Relaxed surfaces of MgRh2Ge2 (P-3m1)

Miller indices refer to the conventional cell with roughly a = 4.3 Å, c = 5.0 Å. A slab's termination, or an adsorbate's site, needn't be the most stable one. Unless it was free, the lattice is the bulk crystal's, which may come from another functional.

A (0001) slab (4 Ge, 2 Mg and 4 Rh atoms), relaxed in RPBE:
10
Lattice="4.4307 0 0 -2.2153 3.8371 0 0 0 22.7284" pbc="T T F"
Ge 0 2.558 7.234
Rh 2.215 1.279 7.973
Mg 0 0 8.76
Rh 0 2.558 9.801
Ge 2.215 1.279 10.433
Ge 0 2.558 12.296
Rh 2.215 1.279 12.928
Mg 0 0 13.968
Rh 0 2.558 14.756
Ge 2.215 1.279 15.494

A (0001) slab with H added as an adsorbate (12 Ge, 1 H, 6 Mg and 12 Rh atoms), relaxed in RPBE with the first 15 atoms held:
31
Lattice="0 7.6741 0 -6.646 3.8371 0 0 0 22.7284" pbc="T T F"
Ge -4.431 2.558 5.984
Ge 0 2.558 5.984
Ge -2.215 6.395 5.984
Rh -2.215 1.279 6.723
Rh -4.431 5.116 6.723
Rh 0 5.116 6.723
Mg 0 0 7.51
Mg -2.215 3.837 7.51
Mg -4.431 7.674 7.51
Rh -4.431 2.558 8.551
Rh 0 2.558 8.551
Rh -2.215 6.395 8.551
Ge -2.215 1.279 9.183
Ge -4.431 5.116 9.183
Ge 0 5.116 9.183
Ge -0.871 3.061 10.852
Ge -3.112 6.928 10.866
Ge -5.341 10.743 10.866
Rh -3.148 1.83 11.404
Rh -0.943 5.649 11.404
Rh -5.359 5.652 11.428
Mg -3.127 4.363 12.472
Mg -0.893 0.548 12.556
Mg -5.352 8.173 12.556
Rh -0.958 3.111 13.31
Rh -3.097 6.926 13.296
Rh -5.331 10.73 13.296
Ge -5.193 5.556 14.033
Ge -0.909 5.672 13.974
Ge -3.152 9.462 13.974
H -0.16 2.651 14.715

A (0001) slab with H added as an adsorbate (12 Ge, 1 H, 6 Mg and 12 Rh atoms), relaxed in RPBE with the first 15 atoms held:
31
Lattice="0 7.6741 0 -6.646 3.8371 0 0 0 22.7284" pbc="T T F"
Ge -4.431 2.558 5.984
Ge 0 2.558 5.984
Ge -2.215 6.395 5.984
Rh -2.215 1.279 6.723
Rh -4.431 5.116 6.723
Rh 0 5.116 6.723
Mg 0 0 7.51
Mg -2.215 3.837 7.51
Mg -4.431 7.674 7.51
Rh -4.431 2.558 8.551
Rh 0 2.558 8.551
Rh -2.215 6.395 8.551
Ge -2.215 1.279 9.183
Ge -4.431 5.116 9.183
Ge 0 5.116 9.183
Ge -4.431 2.565 11.045
Ge -6.64 6.392 11.045
Ge -2.221 6.392 11.045
Rh -2.215 1.279 11.649
Rh 0 5.116 11.649
Rh -4.431 5.116 11.697
Mg -6.621 3.851 12.738
Mg -2.24 3.851 12.738
Mg -4.431 7.645 12.738
Rh -0.046 2.585 13.496
Rh -2.169 6.422 13.496
Rh -4.431 10.179 13.496
Ge -2.215 1.279 14.217
Ge 0 5.116 14.217
Ge -4.431 5.116 14.265
H -4.431 5.116 15.825

A (0001) slab (12 Ge, 6 Mg and 12 Rh atoms), relaxed in RPBE with the first 15 atoms held:
30
Lattice="0 7.6741 0 -6.646 3.8371 0 0 0 22.7284" pbc="T T F"
Ge -4.431 2.558 5.984
Ge 0 2.558 5.984
Ge -2.215 6.395 5.984
Rh -2.215 1.279 6.723
Rh -4.431 5.116 6.723
Rh 0 5.116 6.723
Mg 0 0 7.51
Mg -2.215 3.837 7.51
Mg -4.431 7.674 7.51
Rh -4.431 2.558 8.551
Rh 0 2.558 8.551
Rh -2.215 6.395 8.551
Ge -2.215 1.279 9.183
Ge -4.431 5.116 9.183
Ge 0 5.116 9.183
Ge -0.886 3.07 10.869
Ge -3.103 6.91 10.868
Ge -5.321 10.744 10.868
Rh -3.14 1.812 11.404
Rh -5.357 5.651 11.404
Rh -0.924 5.65 11.404
Mg -0.9 0.521 12.575
Mg -3.118 4.358 12.556
Mg -5.332 8.193 12.575
Rh -5.322 3.075 13.284
Rh -0.901 3.078 13.282
Rh -3.109 6.909 13.284
Ge -3.108 1.801 14.004
Ge -5.313 5.625 14.003
Ge -0.898 5.628 14.004

A (11-20) slab (8 Ge, 4 Mg and 8 Rh atoms), relaxed in RPBE:
20
Lattice="5.0264 0 0 0 7.6741 0 0 0 20.986" pbc="T T F"
Mg 0 0 7.01
Ge 1.713 2.641 7.238
Ge 3.313 5.034 7.238
Rh 4.203 2.58 7.317
Rh 0.824 5.094 7.317
Rh 0.904 1.207 9.333
Rh 4.122 6.467 9.333
Ge 3.379 1.319 9.365
Ge 1.648 6.355 9.365
Mg 0 3.837 9.459
Mg 0 0 11.527
Ge 1.648 2.518 11.621
Ge 3.379 5.156 11.621
Rh 4.122 2.63 11.653
Rh 0.904 5.044 11.653
Ge 3.313 1.196 13.748
Rh 0.824 1.257 13.669
Rh 4.203 6.417 13.669
Ge 1.713 6.478 13.748
Mg 0 3.837 13.976

A (11-20) slab with H added as an adsorbate (8 Ge, 1 H, 4 Mg and 8 Rh atoms), relaxed in RPBE with the first 10 atoms held:
21
Lattice="5.0264 0 0 0 7.6741 0 0 0 20.986" pbc="T T F"
Mg 0 0 5.76
Ge 1.713 2.641 5.988
Ge 3.313 5.034 5.988
Rh 4.203 2.58 6.067
Rh 0.824 5.094 6.067
Rh 0.904 1.207 8.083
Ge 3.379 1.319 8.115
Ge 1.648 6.355 8.115
Rh 4.122 6.467 8.083
Mg 0 3.837 8.209
Mg 0.053 0.028 10.286
Ge 1.664 2.578 10.368
Rh 4.132 2.59 10.396
Rh 0.872 5.079 10.351
Ge 3.356 5.176 10.4
Rh 4.264 6.476 12.422
Ge 3.331 1.158 12.477
Ge 1.759 6.469 12.522
Rh 0.856 1.295 12.591
Mg 5.01 3.868 12.696
H 1.276 2.596 13.526

A (11-20) slab with H added as an adsorbate (8 Ge, 1 H, 4 Mg and 8 Rh atoms), relaxed in RPBE with the first 10 atoms held:
21
Lattice="5.0264 0 0 0 7.6741 0 0 0 20.986" pbc="T T F"
Mg 0 0 5.76
Ge 1.713 2.641 5.988
Ge 3.313 5.034 5.988
Rh 4.203 2.58 6.067
Rh 0.824 5.094 6.067
Rh 0.904 1.207 8.083
Ge 3.379 1.319 8.115
Ge 1.648 6.355 8.115
Rh 4.122 6.467 8.083
Mg 0 3.837 8.209
Mg 0 -0.001 10.296
Ge 1.677 2.575 10.361
Rh 4.166 2.564 10.39
Rh 0.856 5.109 10.395
Ge 3.345 5.1 10.354
Rh 0.699 1.236 12.501
Ge 3.194 1.269 12.454
Ge 1.831 6.397 12.454
Rh 4.327 6.446 12.506
Mg 5.014 3.838 12.723
H 0.009 7.673 13.635

A (11-20) slab with H added as an adsorbate (8 Ge, 1 H, 4 Mg and 8 Rh atoms), relaxed in RPBE with the first 10 atoms held:
21
Lattice="5.0264 0 0 0 7.6741 0 0 0 20.986" pbc="T T F"
Mg 0 0 5.76
Ge 1.713 2.641 5.988
Ge 3.313 5.034 5.988
Rh 4.203 2.58 6.067
Rh 0.824 5.094 6.067
Rh 0.904 1.207 8.083
Ge 3.379 1.319 8.115
Ge 1.648 6.355 8.115
Rh 4.122 6.467 8.083
Mg 0 3.837 8.209
Mg 5.021 7.668 10.287
Ge 1.712 2.59 10.354
Rh 4.195 2.554 10.374
Rh 0.841 5.102 10.415
Ge 3.332 5.126 10.394
Rh 4.171 6.427 12.433
Ge 3.281 1.229 12.465
Rh 0.788 1.274 12.519
Ge 1.674 6.459 12.503
Mg 5.014 3.831 12.739
H 1.049 0.959 14.061
